Relaxed point defects in BeZn3S4 (I-42m)

Each is one defect in a periodic cell, named by the atoms that it adds and removes. Nearby atoms may have rearranged, and its site needn't be the most stable one. Unless it was free, the lattice is the bulk crystal's, which may come from another functional.

Zn in place of one S atom (Be6S23Zn19, charge +2), loosely relaxed in r2SCAN:
48
Lattice="2.6312 -7.8936 -5.241 2.6312 7.8936 -5.241 7.8936 -2.6312 5.241" pbc="T T T"
Zn 5.281 -2.647 -7.901
Zn 8.101 -0.136 -7.643
Zn 5.123 2.849 -7.636
S 3.86 -3.863 -6.481
S 6.64 -1.406 -6.478
S 3.863 1.385 -6.476
Zn 5.531 -5.005 -5.45
Be 2.663 -2.605 -5.237
Be 7.919 -2.609 -5.23
Zn 5.267 0.006 -5.203
Zn 10.522 -0.002 -5.206
Be 7.888 2.627 -5.201
Zn 5.239 5.243 -5.202
Zn 3.805 -6.706 -4.094
S 11.912 -3.862 -4.006
S 6.711 -3.806 -3.956
S 3.868 -1.403 -3.993
S 9.124 -1.385 -4.001
S 6.67 1.4 -3.996
S 3.862 3.832 -4.004
Zn 2.621 0.016 -2.665
Zn 10.501 2.591 -2.658
Zn 7.857 5.231 -2.665
Zn 7.937 -5.25 -2.612
Zn 5.274 -2.582 -2.606
Zn 10.49 -2.618 -2.62
Zn 7.886 0 -2.604
Zn 5.28 2.621 -2.625
S 9.281 -9.288 -1.262
S 1.235 -1.244 -1.259
S 6.522 -6.444 -1.21
S 4.076 -3.999 -1.206
S 9.319 -4.037 -1.224
S 6.488 -1.206 -1.214
S 4.021 1.208 -1.234
S 9.307 1.223 -1.239
S 6.479 4.047 -1.236
Be 10.181 4.918 -0.352
Zn 7.894 -2.631 -0.011
Be 5.278 0.013 0.012
Be 10.513 -0.005 -0.001
Zn 7.857 2.593 -0.029
S 9.337 -6.511 1.22
S 6.502 -4.033 1.234
S 3.998 -1.206 1.223
S 9.294 -1.228 1.217
S 6.485 1.227 1.247
Zn 7.917 -0.005 2.581

Zn in place of one S atom (Be6S23Zn19, charge +4), relaxed in r2SCAN:
48
Lattice="2.6312 -7.8936 -5.241 2.6312 7.8936 -5.241 7.8936 -2.6312 5.241" pbc="T T T"
Zn 5.226 -2.84 -7.96
Zn 5.168 -0.087 -7.704
Zn 8.313 -0.234 -7.574
Zn 5.048 3.063 -7.604
S 3.847 -3.887 -6.48
S 6.61 -1.368 -6.547
S 3.917 1.374 -6.549
Zn 5.589 -4.951 -5.517
Be 2.677 -2.583 -5.263
Be 8.044 -2.727 -5.117
Zn 5.294 0.03 -4.951
S 11.931 -3.836 -4.06
S 9.113 -1.317 -4.064
S 3.911 3.815 -4.052
S 6.718 -3.795 -3.96
S 3.853 -1.403 -3.981
S 6.718 1.451 -3.962
Zn 10.295 -2.609 -2.666
Zn 2.627 0.051 -2.651
Zn 7.947 -5.257 -2.634
Zn 5.285 -2.562 -2.603
Zn 7.896 0.007 -2.591
Zn 5.277 2.616 -2.603
S 9.295 -9.273 -1.29
S 1.257 -1.232 -1.286
S 9.341 1.247 -1.267
S 6.503 4.074 -1.26
S 6.531 -6.419 -1.223
S 4.102 -3.989 -1.218
S 9.31 -4.032 -1.234
S 6.5 -1.186 -1.231
S 4.029 1.221 -1.23
Be 10.217 4.949 -0.445
Zn 7.731 2.459 -0.183
Zn 7.937 -7.869 -0.019
Be 5.277 -5.244 0.027
Zn 2.627 -2.615 -0.002
Zn 7.877 -2.616 -0.031
Be 5.287 0.019 -0.001
Be 10.407 0.106 0.093
S 9.328 -6.474 1.166
S 6.51 -4.02 1.214
S 4.021 -1.216 1.183
S 9.309 -1.232 1.191
S 6.491 1.216 1.243
Zn 7.898 -5.25 2.543
Zn 5.274 -2.631 2.542
Zn 7.925 -0.025 2.558

Zn in place of one S atom (Be6S23Zn19, charge -2), relaxed in r2SCAN:
48
Lattice="2.6312 -7.8936 -5.241 2.6312 7.8936 -5.241 7.8936 -2.6312 5.241" pbc="T T T"
Zn 5.268 -2.601 -7.783
Zn 5.585 2.141 -7.48
S 6.715 -1.353 -6.505
S 3.915 -3.916 -6.421
S 3.751 1.343 -6.297
Be 7.877 -2.57 -5.262
Be 2.67 -2.747 -5.187
Zn 5.285 -0.098 -5.22
Zn 10.607 -0.034 -5.185
Zn 5.181 5.338 -5.215
Zn 5.473 -5.511 -5.022
Zn 3.474 -6.638 -4.378
S 11.836 -3.945 -4.027
S 6.761 -3.784 -3.974
S 9.157 -1.407 -3.976
S 6.7 1.375 -4
S 3.815 3.869 -3.992
S 3.852 -1.465 -3.947
Zn 5.178 -6.939 -2.828
Zn 7.659 5.333 -2.762
Zn 10.583 2.465 -2.691
Zn 5.273 2.636 -2.687
Zn 7.916 -5.231 -2.581
Zn 5.253 -2.705 -2.583
Zn 10.555 -2.649 -2.589
Zn 7.872 -0.054 -2.592
Zn 2.594 -0.038 -2.584
S 9.103 -9.349 -1.396
S 4.142 1.161 -1.359
S 1.12 -1.297 -1.318
S 6.444 4.032 -1.254
S 9.35 -4.075 -1.167
S 6.495 -1.292 -1.184
S 9.267 1.186 -1.223
S 6.588 -6.412 -1.093
S 4.032 -3.984 -1.086
Be 10.236 5.126 -0.243
Be 5.207 -0.051 -0.004
Zn 7.811 2.585 -0.001
Be 5.309 -5.221 0.076
Zn 7.902 -2.693 0.056
Be 10.449 -0.019 0.081
S 3.821 -1.058 1.235
S 9.458 -6.678 1.319
S 6.483 -4.035 1.324
S 9.234 -1.238 1.311
S 6.435 1.192 1.253
Zn 7.859 0.014 2.709

Zn in place of one S atom (Be6S23Zn19, charge -4), loosely relaxed in r2SCAN:
48
Lattice="2.6312 -7.8936 -5.241 2.6312 7.8936 -5.241 7.8936 -2.6312 5.241" pbc="T T T"
Zn 5.878 0.681 -8.908
Zn 5.258 -2.545 -7.798
S 3.835 -3.796 -6.481
S 6.769 -1.495 -6.384
S 3.774 1.527 -6.34
Zn 5.344 0.067 -5.44
Be 7.893 -2.716 -5.156
Zn 5.204 5.324 -5.192
Zn 4.752 -5.714 -4.638
S 11.809 -3.997 -4.104
S 6.725 -3.893 -3.955
S 3.909 -1.362 -4.049
S 9.193 -1.422 -3.998
S 6.7 1.423 -4.021
S 3.813 3.878 -3.969
Zn 2.986 -5.171 -2.764
Zn 5.284 -7.519 -2.737
Zn 5.272 -2.673 -2.683
Zn 7.905 -0.036 -2.672
Zn 10.507 2.576 -2.654
Zn 7.816 5.257 -2.672
Zn 7.895 -5.249 -2.564
Zn 10.724 -2.536 -2.639
Zn 2.66 -0.028 -2.605
Zn 5.199 2.565 -2.624
S 9.222 -9.353 -1.319
S 9.353 -3.953 -1.267
S 1.185 -1.294 -1.322
S 6.518 -1.238 -1.262
S 6.458 3.983 -1.265
S 4.044 1.17 -1.249
S 9.245 1.199 -1.24
S 6.615 -6.472 -1.081
S 4.082 -3.922 -1.113
Be 10.393 5.124 -0.188
Be 5.314 -5.232 0.017
Be 10.539 -5.209 -0.044
Zn 7.915 -2.634 -0.011
Be 5.216 -0.063 -0.044
Zn 7.757 2.524 0.02
Zn 8.052 -7.92 0.098
Be 10.43 -0.002 0.091
S 9.323 -6.366 1.219
S 4.043 -1.246 1.212
S 6.503 -4.022 1.254
S 9.228 -1.227 1.315
S 6.4 1.141 1.263
Zn 7.876 0.045 2.712

Zn in place of one S atom (Be6S23Zn19, charge +3, atomic moments summing to 0.5 μB), relaxed in r2SCAN:
48
Lattice="2.6312 -7.8936 -5.241 2.6312 7.8936 -5.241 7.8936 -2.6312 5.241" pbc="T T T"
Zn 5.54 0.284 -8.064
Zn 5.238 -2.764 -7.905
Zn 8.157 -0.108 -7.68
Zn 5.155 2.903 -7.684
S 3.838 -3.888 -6.469
S 6.595 -1.383 -6.522
S 3.894 1.345 -6.515
Zn 5.566 -4.973 -5.499
Be 7.97 -2.652 -5.186
Be 2.655 -2.608 -5.235
Be 7.894 2.634 -5.208
Zn 5.247 5.266 -5.233
Zn 5.263 -0.004 -5.075
S 6.712 -3.798 -3.966
S 11.946 -3.825 -4.003
S 3.849 -1.415 -3.975
S 9.115 -1.36 -4.024
S 6.683 1.413 -3.983
S 3.885 3.829 -4.027
Zn 7.933 -5.255 -2.622
Zn 5.28 -2.58 -2.599
Zn 10.376 -2.629 -2.624
Zn 2.621 0.035 -2.649
Zn 7.889 0.006 -2.597
Zn 5.277 2.613 -2.615
S 9.28 -9.283 -1.279
S 1.241 -1.235 -1.273
S 6.525 -6.437 -1.211
S 4.085 -3.999 -1.207
S 9.301 -4.046 -1.218
S 6.493 -1.198 -1.221
S 4.024 1.214 -1.227
S 9.329 1.24 -1.249
S 6.49 4.058 -1.24
Be 10.222 4.963 -0.389
Zn 7.784 2.513 -0.104
Zn 7.906 -7.895 0.011
Zn 7.872 -2.63 -0.009
Be 5.278 0.01 0.007
Be 10.476 0.045 0.036
S 9.324 -6.508 1.203
S 6.493 -4.031 1.234
S 4.004 -1.208 1.208
S 9.307 -1.234 1.196
S 6.484 1.216 1.256
Zn 7.894 -5.269 2.563
Zn 5.241 -2.64 2.565
Zn 7.92 -0.027 2.57

Zn in place of one S atom (Be6S23Zn19, charge -1, atomic moments summing to 0.6 μB), relaxed in r2SCAN:
48
Lattice="2.6312 -7.8936 -5.241 2.6312 7.8936 -5.241 7.8936 -2.6312 5.241" pbc="T T T"
Zn 5.261 -2.564 -7.891
Zn 7.537 0.424 -7.583
Zn 5.68 2.217 -7.523
S 3.848 -3.797 -6.556
S 6.66 -1.429 -6.42
S 3.82 1.362 -6.376
Zn 5.298 -5.242 -5.331
Be 2.642 -2.723 -5.195
Be 7.891 -2.646 -5.201
Zn 5.233 -0.066 -5.178
Zn 10.606 -0.037 -5.165
Zn 5.208 5.338 -5.198
Zn 3.745 -6.719 -4.366
S 11.876 -3.87 -4.062
S 6.683 -3.868 -3.979
S 9.131 -1.421 -3.966
S 6.686 1.375 -3.995
S 3.832 3.872 -4.004
S 3.834 -1.46 -3.945
Zn 10.61 2.445 -2.695
Zn 5.276 2.64 -2.672
Zn 7.702 5.342 -2.72
Zn 7.893 -5.273 -2.588
Zn 5.258 -2.681 -2.583
Zn 10.539 -2.656 -2.583
Zn 2.606 -0.005 -2.604
Zn 7.856 -0.049 -2.58
S 9.172 -9.321 -1.364
S 1.174 -1.311 -1.339
S 4.092 1.213 -1.32
S 9.306 -4.067 -1.177
S 6.45 -1.249 -1.172
S 9.279 1.189 -1.235
S 6.452 4.039 -1.246
S 6.574 -6.454 -1.09
S 4.067 -3.977 -1.078
Be 10.326 5.12 -0.282
Zn 7.874 -2.663 0.043
Be 5.168 -0.002 0.031
Be 10.49 -0.013 0.031
Zn 7.847 2.601 -0.016
Be 5.324 -5.224 0.094
S 6.447 1.215 1.231
S 9.51 -6.723 1.331
S 6.502 -4.035 1.337
S 9.265 -1.229 1.262
S 3.789 -1.027 1.309
Zn 7.864 0.008 2.634

Zn in place of one S atom (Be6S23Zn19, charge -3, atomic moments summing to 0.5 μB), relaxed in r2SCAN:
48
Lattice="2.6312 -7.8936 -5.241 2.6312 7.8936 -5.241 7.8936 -2.6312 5.241" pbc="T T T"
Zn 5.249 -2.57 -7.811
Zn 5.586 2.248 -7.606
S 3.872 -3.823 -6.473
S 6.718 -1.393 -6.465
S 3.763 1.383 -6.314
Be 2.643 -2.683 -5.223
Be 7.901 -2.602 -5.238
Zn 5.286 -0.056 -5.244
Zn 5.192 5.334 -5.218
Zn 5.404 -5.509 -4.873
Zn 3.503 -6.683 -4.339
S 11.827 -3.935 -4.05
S 3.862 -1.434 -3.963
S 9.181 -1.396 -3.994
S 6.696 1.393 -4.001
S 3.819 3.873 -3.987
S 6.782 -3.785 -3.946
Zn 7.722 5.3 -2.75
Zn 5.045 -7.245 -2.708
Zn 10.547 2.502 -2.702
Zn 5.244 2.612 -2.656
Zn 7.898 -5.267 -2.572
Zn 5.239 -2.712 -2.601
Zn 10.578 -2.623 -2.6
Zn 2.602 -0.032 -2.566
Zn 7.899 -0.04 -2.621
S 9.14 -9.367 -1.373
S 1.126 -1.314 -1.324
S 4.121 1.159 -1.315
S 6.454 4.017 -1.258
S 9.325 -4.031 -1.198
S 6.51 -1.272 -1.225
S 9.257 1.2 -1.215
S 6.58 -6.451 -1.1
S 4.04 -3.985 -1.091
Be 10.29 5.107 -0.208
Be 5.318 -5.235 0.05
Zn 7.902 -2.661 0.038
Be 5.217 -0.075 -0.016
Zn 7.793 2.571 0.033
Zn 8.021 -7.909 0.051
Be 10.451 -0.018 0.08
S 3.91 -1.15 1.217
S 9.393 -6.548 1.278
S 6.486 -4.036 1.288
S 9.236 -1.23 1.319
S 6.424 1.162 1.261
Zn 7.867 0.019 2.737

Be in place of one S atom (Be7S23Zn18, charge +4), relaxed in r2SCAN:
48
Lattice="2.6312 -7.8936 -5.241 2.6312 7.8936 -5.241 7.8936 -2.6312 5.241" pbc="T T T"
Zn 5.42 -2.561 -8.01
Zn 8.173 -0.277 -7.513
Zn 5.064 2.884 -7.458
S 3.866 1.331 -6.455
S 3.847 -3.952 -6.42
S 6.626 -1.462 -6.417
Zn 5.69 -5.006 -5.475
Be 7.919 -2.665 -5.196
Be 2.707 -2.491 -5.208
Zn 5.292 0.012 -5.17
Be 2.648 2.579 -5.231
Be 7.879 2.607 -5.184
Zn 5.253 5.212 -5.173
Zn 10.295 -0.007 -5.13
S 11.913 -3.88 -3.988
S 3.897 -1.395 -3.957
S 6.706 1.375 -3.978
S 3.883 3.78 -3.981
S 6.728 -3.839 -3.911
S 9.083 -1.448 -3.942
Zn 7.733 5.112 -2.792
Zn 7.957 -5.284 -2.591
Zn 5.285 -2.594 -2.593
Zn 10.507 -2.641 -2.607
Zn 2.636 -0.013 -2.615
Zn 7.856 -0.036 -2.565
Zn 5.321 2.576 -2.606
Zn 10.378 2.662 -2.525
S 6.495 -6.45 -1.214
S 9.343 -4.069 -1.221
S 4.099 -4.001 -1.187
S 1.25 -1.282 -1.235
S 6.483 -1.242 -1.18
S 4.05 1.175 -1.23
S 9.316 1.16 -1.217
S 6.514 4.027 -1.21
S 9.377 -9.22 -1.136
Be 10.278 -7.629 -0.273
Be 10.255 4.891 -0.272
Zn 7.926 -2.645 -0.041
Be 5.293 -0.007 0.018
Zn 7.896 2.567 -0.018
S 9.383 -6.582 1.21
S 6.538 -4.045 1.222
S 9.349 -1.302 1.205
S 3.991 -1.198 1.238
S 6.484 1.229 1.237
Zn 7.93 -0.063 2.375

Be in place of one S atom (Be7S23Zn18, charge -2), relaxed in r2SCAN:
48
Lattice="2.6312 -7.8936 -5.241 2.6312 7.8936 -5.241 7.8936 -2.6312 5.241" pbc="T T T"
Zn 5.248 -2.562 -7.821
Zn 5.483 2.172 -7.655
S 6.715 -1.298 -6.555
S 3.913 -3.879 -6.454
S 3.757 1.366 -6.343
Be 7.868 -2.556 -5.296
Be 2.669 -2.721 -5.221
Zn 5.281 -0.058 -5.242
Zn 5.377 -5.581 -5.084
Be 3.582 -6.539 -4.314
S 11.868 -3.869 -4.048
S 6.713 -3.807 -4.047
S 3.858 -1.44 -3.985
S 9.136 -1.387 -4.006
S 6.688 1.412 -4.024
S 3.821 3.9 -4.013
Zn 5.06 -7.047 -2.804
Zn 5.265 2.665 -2.689
Zn 7.904 -5.212 -2.645
Zn 5.248 -2.71 -2.622
Zn 10.536 -2.639 -2.617
Zn 2.606 -0.01 -2.615
Zn 7.873 -0.012 -2.621
S 9.144 -9.296 -1.381
S 4.144 1.176 -1.368
S 1.141 -1.226 -1.31
S 6.459 4.073 -1.286
S 6.561 -6.395 -1.162
S 9.327 -4.067 -1.206
S 4.001 -4.004 -1.156
S 6.497 -1.276 -1.232
S 9.272 1.225 -1.248
Zn 7.951 -7.89 0.021
Be 5.295 -5.198 0.026
Zn 7.913 -2.657 0.018
Zn 2.569 -2.537 -0.015
Be 5.226 -0.037 -0.03
Be 10.462 0.014 0.047
Zn 7.844 2.647 -0.014
S 3.849 -1.053 1.213
S 6.458 1.22 1.211
S 9.436 -6.64 1.296
S 6.49 -4.011 1.279
S 9.246 -1.206 1.279
Zn 5.09 -2.523 2.477
Zn 7.961 -5.351 2.558
Zn 7.867 0.049 2.68
Be 7.723 -2.586 5.09

Be in place of one S atom (Be7S23Zn18, charge -4), loosely relaxed in r2SCAN:
48
Lattice="2.6312 -7.8936 -5.241 2.6312 7.8936 -5.241 7.8936 -2.6312 5.241" pbc="T T T"
Zn 5.275 -2.519 -7.834
S 3.851 -3.754 -6.519
S 6.732 -1.429 -6.408
S 3.824 1.464 -6.369
Zn 5.295 0.011 -5.304
Be 7.899 -2.643 -5.198
Zn 4.982 -5.492 -4.771
Be 3.604 -6.894 -4.091
S 11.877 -3.886 -4.072
S 6.739 -3.84 -3.974
S 3.879 -1.386 -4.011
S 9.2 -1.39 -4.01
S 6.706 1.42 -4.015
S 3.841 3.892 -3.984
Zn 5.065 -7.506 -2.773
Zn 3.009 -5.446 -2.766
Zn 7.934 -0.008 -2.656
Zn 7.878 -5.274 -2.599
Zn 5.258 -2.682 -2.643
Zn 10.65 -2.561 -2.615
Zn 2.646 -0.003 -2.571
Zn 5.247 2.612 -2.63
S 9.24 -9.345 -1.333
S 9.318 -3.975 -1.263
S 1.175 -1.279 -1.319
S 6.535 -1.235 -1.269
S 4.099 1.196 -1.28
S 6.488 4.033 -1.262
S 6.563 -6.487 -1.153
S 4.053 -3.988 -1.162
S 9.286 1.225 -1.234
Be 10.453 5.205 -0.125
Zn 8.034 -7.89 0.024
Be 5.313 -5.24 -0.014
Be 10.522 -5.232 -0.044
Zn 2.605 -2.566 0.001
Zn 7.909 -2.631 0.009
Be 5.237 -0.049 -0.049
Zn 7.833 2.604 0.045
Be 10.492 -0.01 0.055
S 9.337 -6.42 1.196
S 6.5 -4.04 1.234
S 4.045 -1.23 1.18
S 6.445 1.175 1.236
S 9.258 -1.214 1.296
Zn 7.927 -5.314 2.544
Zn 5.208 -2.601 2.528
Zn 7.889 0.047 2.709

Be in place of one S atom (Be7S23Zn18, charge +3, atomic moments summing to 0.4 μB), relaxed in r2SCAN:
48
Lattice="2.6312 -7.8936 -5.241 2.6312 7.8936 -5.241 7.8936 -2.6312 5.241" pbc="T T T"
Zn 5.394 -2.613 -7.967
Zn 5.292 2.695 -7.748
Zn 8.126 -0.223 -7.574
S 3.917 1.381 -6.517
S 3.82 -3.907 -6.44
S 6.627 -1.445 -6.436
Be 2.671 2.597 -5.267
Be 2.659 -5.185 -5.234
Zn 5.4 -5.165 -5.243
Be 7.894 -2.664 -5.209
Be 2.656 -2.514 -5.23
Zn 5.269 0.023 -5.192
Zn 10.363 -0.008 -5.164
Be 7.874 2.617 -5.192
Zn 5.251 5.191 -5.216
S 11.923 -3.892 -3.979
S 3.877 -1.393 -3.977
S 9.093 -1.442 -3.966
S 6.673 1.397 -3.969
S 3.888 3.786 -3.993
S 6.684 -3.845 -3.941
Zn 7.748 5.122 -2.77
Zn 7.933 -5.255 -2.604
Zn 5.277 -2.594 -2.595
Zn 10.521 -2.627 -2.602
Zn 2.64 0.003 -2.616
Zn 7.87 -0.017 -2.593
Zn 5.275 2.587 -2.563
Zn 10.441 2.65 -2.542
S 6.495 -6.452 -1.218
S 4.082 -4.029 -1.217
S 9.314 -4.034 -1.23
S 1.254 -1.265 -1.229
S 6.474 -1.211 -1.201
S 3.992 1.212 -1.178
S 9.318 1.182 -1.229
S 6.514 4.032 -1.205
S 9.414 -9.206 -1.113
Be 10.293 4.941 -0.225
Zn 7.908 -2.612 -0.031
Be 5.267 0.005 0.014
Zn 7.897 2.569 -0.007
S 9.354 -6.539 1.201
S 6.539 -4.042 1.232
S 9.35 -1.269 1.199
S 3.987 -1.212 1.236
S 6.475 1.226 1.246
Zn 7.935 -0.032 2.436

Be in place of one S atom (Be7S23Zn18, charge +1, atomic moments summing to 0.6 μB), relaxed in r2SCAN:
48
Lattice="2.6312 -7.8936 -5.241 2.6312 7.8936 -5.241 7.8936 -2.6312 5.241" pbc="T T T"
Zn 5.386 -2.62 -7.884
Zn 7.723 0.206 -7.815
S 4.027 1.427 -6.601
S 3.788 -3.806 -6.5
S 6.675 -1.415 -6.438
Be 2.741 2.601 -5.318
Be 2.778 -5.154 -5.242
Be 7.854 -2.688 -5.215
Zn 5.259 0.006 -5.222
Be 7.903 2.652 -5.178
Zn 5.308 5.201 -5.23
Zn 10.414 0.008 -5.129
Zn 5.057 -5.578 -4.766
S 6.6 -3.917 -3.986
S 11.947 -3.895 -4
S 9.089 -1.456 -3.964
S 3.858 -1.391 -3.983
S 3.892 3.818 -3.999
S 6.649 1.411 -3.943
Zn 3.323 -5.761 -2.763
Zn 7.75 5.248 -2.691
Zn 7.883 -5.232 -2.581
Zn 5.264 -2.637 -2.594
Zn 10.572 -2.593 -2.596
Zn 2.662 0.036 -2.617
Zn 7.86 -0.022 -2.6
Zn 10.526 2.591 -2.616
Zn 5.21 2.588 -2.52
S 1.266 -1.273 -1.256
S 9.337 1.183 -1.253
S 4.072 -4.079 -1.232
S 9.289 -3.973 -1.243
S 6.439 -1.2 -1.197
S 6.505 4.025 -1.2
S 9.43 -9.203 -1.147
S 6.525 -6.465 -1.149
S 3.907 1.255 -1.1
Be 10.308 4.945 -0.256
Be 10.493 -5.16 -0.017
Zn 7.879 -2.591 -0.012
Be 5.187 0.003 0.022
Zn 7.902 2.568 -0.013
S 9.43 -6.586 1.227
S 9.36 -1.229 1.18
S 6.445 1.241 1.23
S 6.523 -3.997 1.295
S 3.922 -1.154 1.298
Zn 7.963 0.062 2.437

Be in place of one S atom (Be7S23Zn18, charge -1, atomic moments summing to 0.6 μB), loosely relaxed in r2SCAN:
48
Lattice="2.6312 -7.8936 -5.241 2.6312 7.8936 -5.241 7.8936 -2.6312 5.241" pbc="T T T"
Zn 5.273 -2.546 -7.903
Zn 5.575 2.264 -7.521
S 3.885 -3.795 -6.572
S 6.67 -1.343 -6.495
S 3.786 1.371 -6.364
Zn 5.166 -5.454 -5.296
Be 2.661 -2.718 -5.255
Be 7.863 -2.612 -5.26
Zn 5.24 -0.052 -5.19
Zn 10.538 -0.007 -5.216
Be 3.592 -6.48 -4.232
S 6.644 -3.865 -4.07
S 11.908 -3.813 -4.076
S 3.837 -1.459 -3.988
S 9.114 -1.41 -3.994
S 6.685 1.406 -4.012
S 3.848 3.899 -4.029
Zn 7.877 -5.224 -2.662
Zn 2.628 0.005 -2.65
Zn 5.267 2.661 -2.675
Zn 4.888 -7.379 -2.554
Zn 5.27 -2.686 -2.636
Zn 10.528 -2.638 -2.61
Zn 7.873 -0.012 -2.607
S 9.216 -9.258 -1.356
S 1.202 -1.242 -1.318
S 4.092 1.215 -1.348
S 9.297 1.227 -1.255
S 6.466 4.081 -1.285
S 6.531 -6.419 -1.183
S 9.3 -4.066 -1.221
S 6.469 -1.244 -1.225
S 4.062 -3.97 -1.116
Zn 7.875 2.665 -0.05
Zn 7.892 -2.644 -0.001
Zn 2.611 -2.529 0.029
Be 5.199 0.012 -0.02
Be 10.481 0.016 0.033
Be 5.324 -5.209 0.059
S 9.258 -1.211 1.246
S 6.467 1.258 1.179
S 9.493 -6.716 1.275
S 6.529 -4.023 1.302
S 3.855 -1.025 1.275
Zn 5.135 -2.526 2.516
Zn 8.006 -5.394 2.553
Zn 7.874 0.073 2.596
Be 7.776 -2.653 5.011

Be in place of one S atom (Be7S23Zn18, charge -3, atomic moments summing to 0.6 μB), relaxed in r2SCAN:
48
Lattice="2.6312 -7.8936 -5.241 2.6312 7.8936 -5.241 7.8936 -2.6312 5.241" pbc="T T T"
Zn 5.246 -2.531 -7.843
Zn 5.521 2.251 -7.796
S 3.877 -3.796 -6.496
S 6.713 -1.355 -6.492
S 3.778 1.418 -6.364
Be 7.878 -2.588 -5.258
Zn 5.273 -0.025 -5.271
Zn 5.254 -5.559 -4.977
Be 3.63 -6.694 -4.236
S 11.856 -3.869 -4.068
S 6.722 -3.814 -4.021
S 3.852 -1.407 -4.002
S 9.153 -1.374 -4.01
S 6.688 1.421 -4.029
S 3.824 3.908 -4.015
Zn 5.027 -7.27 -2.763
Zn 5.254 2.658 -2.679
Zn 7.869 -5.246 -2.621
Zn 5.244 -2.688 -2.647
Zn 10.572 -2.595 -2.622
Zn 2.615 -0.001 -2.593
Zn 7.883 -0.005 -2.634
S 9.19 -9.309 -1.346
S 6.498 -1.253 -1.252
S 1.146 -1.246 -1.316
S 4.125 1.2 -1.338
S 6.467 4.06 -1.277
S 6.547 -6.441 -1.155
S 4.021 -3.999 -1.183
S 9.305 -4.013 -1.239
S 9.265 1.237 -1.246
Zn 7.989 -7.873 0.028
Be 10.525 -5.292 -0.014
Be 5.293 -5.209 -0.001
Zn 2.594 -2.552 -0.03
Zn 7.894 -2.636 0.013
Be 5.22 -0.038 -0.039
Be 10.465 0.015 0.043
Zn 7.822 2.624 0.015
S 3.932 -1.138 1.195
S 6.441 1.198 1.228
S 9.375 -6.518 1.26
S 6.473 -4.009 1.255
S 9.247 -1.205 1.281
Zn 7.929 -5.316 2.538
Zn 5.144 -2.538 2.51
Zn 7.88 0.051 2.702
Be 7.774 -2.634 5.118

One Zn vacancy (Be16S64Zn47, charge -2), relaxed in r2SCAN:
127
Lattice="0 -10.5248 -10.4821 -10.5248 0 -10.4821 10.5248 0 -10.4821" pbc="T T T"
Be 0 -10.521 -31.401
Zn -2.573 -10.466 -28.742
Zn -0.055 -7.948 -28.744
S -1.394 -9.126 -27.371
Zn -5.236 -10.521 -26.211
Zn 5.237 -10.522 -26.213
Zn 0.001 -5.283 -26.212
Be 2.61 -7.911 -26.147
S -3.857 -9.112 -24.968
S 1.398 -9.123 -25.037
S -1.405 -6.663 -24.969
Zn 2.576 -10.466 -23.668
Zn 0.057 -7.947 -23.667
Zn -5.256 -7.902 -23.592
Zn 5.252 -7.893 -23.571
Zn -2.618 -5.265 -23.595
Zn 2.629 -5.269 -23.573
S -6.492 -9.3 -22.195
S -1.221 -9.301 -22.236
S 4.029 -9.313 -22.207
S -4.036 -6.484 -22.203
S 1.211 -6.492 -22.207
S -1.223 -4.03 -22.196
Be 0 -10.522 -21.002
Be 5.262 -10.51 -20.96
Zn -2.613 -7.907 -20.997
Zn 2.633 -7.889 -20.993
Be 0.012 -5.26 -20.961
Be 5.262 -5.26 -20.959
Zn -7.911 -7.908 -20.944
Zn 7.893 -7.89 -20.939
Zn -2.613 -2.611 -20.944
Zn 2.632 -2.63 -20.938
S -9.3 -9.297 -19.692
S -4.028 -9.295 -19.732
S 1.227 -9.296 -19.744
S 6.498 -9.312 -19.719
S -6.492 -6.487 -19.726
S -1.227 -6.491 -19.732
S 4.032 -6.489 -19.73
S -4.033 -4.031 -19.727
S 1.21 -4.026 -19.719
S -1.225 -1.22 -19.692
Zn 2.632 -10.513 -18.353
Zn 0.008 -7.891 -18.356
Zn 5.275 -7.893 -18.357
Zn 2.629 -5.248 -18.356
Zn -5.268 -7.902 -18.338
Zn -2.62 -5.255 -18.337
Zn 0.056 -2.571 -18.262
Zn 2.572 -0.053 -18.261
S -6.67 -9.109 -16.96
S -1.404 -9.116 -16.965
S 3.86 -9.115 -16.962
S -9.113 -6.666 -16.96
S -3.853 -6.671 -16.957
S 1.405 -6.663 -16.964
S 6.655 -6.652 -16.969
S -1.412 -3.853 -16.959
S 3.87 -3.867 -16.969
S -6.672 -3.848 -16.958
S -3.855 -1.41 -16.96
S 1.394 -1.393 -16.889
Be 7.92 -7.913 -15.777
Be 2.606 -2.605 -15.777
Zn 0.001 -10.521 -15.729
Be -2.631 -7.892 -15.712
Be 2.631 -7.891 -15.726
Zn -5.262 -5.259 -15.716
Zn 5.263 -5.259 -15.74
Zn 0 -5.236 -15.729
Be -7.894 -2.627 -15.712
Be -2.61 -2.608 -15.663
S -1.397 -1.396 -14.554
S -3.864 -9.119 -14.482
S 1.401 -9.119 -14.48
S -1.403 -6.661 -14.481
S 3.857 -6.667 -14.488
S -6.651 -6.648 -14.474
S -9.123 -3.858 -14.482
S -3.874 -3.871 -14.473
S 1.407 -3.855 -14.487
S 6.669 -3.852 -14.486
S -6.662 -1.4 -14.481
S 3.858 -1.405 -14.487
Zn -0.056 -2.574 -13.183
Zn -2.575 -0.053 -13.186
Zn -2.63 -10.514 -13.095
Zn -0.008 -7.891 -13.091
Zn -2.628 -5.25 -13.09
Zn 2.62 -5.254 -13.112
Zn -10.516 -2.627 -13.092
Zn -5.252 -2.626 -13.089
Zn 5.257 -2.616 -13.111
Zn -7.894 -0.005 -13.093
S 1.222 -1.218 -11.754
S -1.225 -9.298 -11.7
S -4.033 -6.488 -11.71
S 1.224 -6.488 -11.713
S -6.492 -4.031 -11.71
S -1.21 -4.028 -11.724
S 4.038 -4.035 -11.721
S -9.299 -1.221 -11.698
S -4.029 -1.207 -11.724
S 6.493 -1.219 -11.713
Be -0.012 -5.259 -10.477
Be 5.262 -5.26 -10.478
Zn -2.633 -2.631 -10.51
Zn 2.615 -2.611 -10.515
Be -5.261 -0.009 -10.477
S 1.228 -4.026 -9.25
S -1.226 -1.222 -9.262
S -1.21 -6.494 -9.235
S -4.033 -4.03 -9.248
S -6.498 -1.206 -9.236
S 4.029 -1.223 -9.25
Zn -2.628 -5.27 -7.873
Zn 2.62 -5.264 -7.855
Zn -5.275 -2.626 -7.874
Zn -0.008 -2.628 -7.873
Zn 5.268 -2.617 -7.856
Zn -2.631 -0.005 -7.872
S -1.405 -3.855 -6.481
S -3.859 -1.404 -6.482
S 1.404 -1.403 -6.483
Be -2.631 -2.628 -5.244
S -1.401 -1.399 -3.999
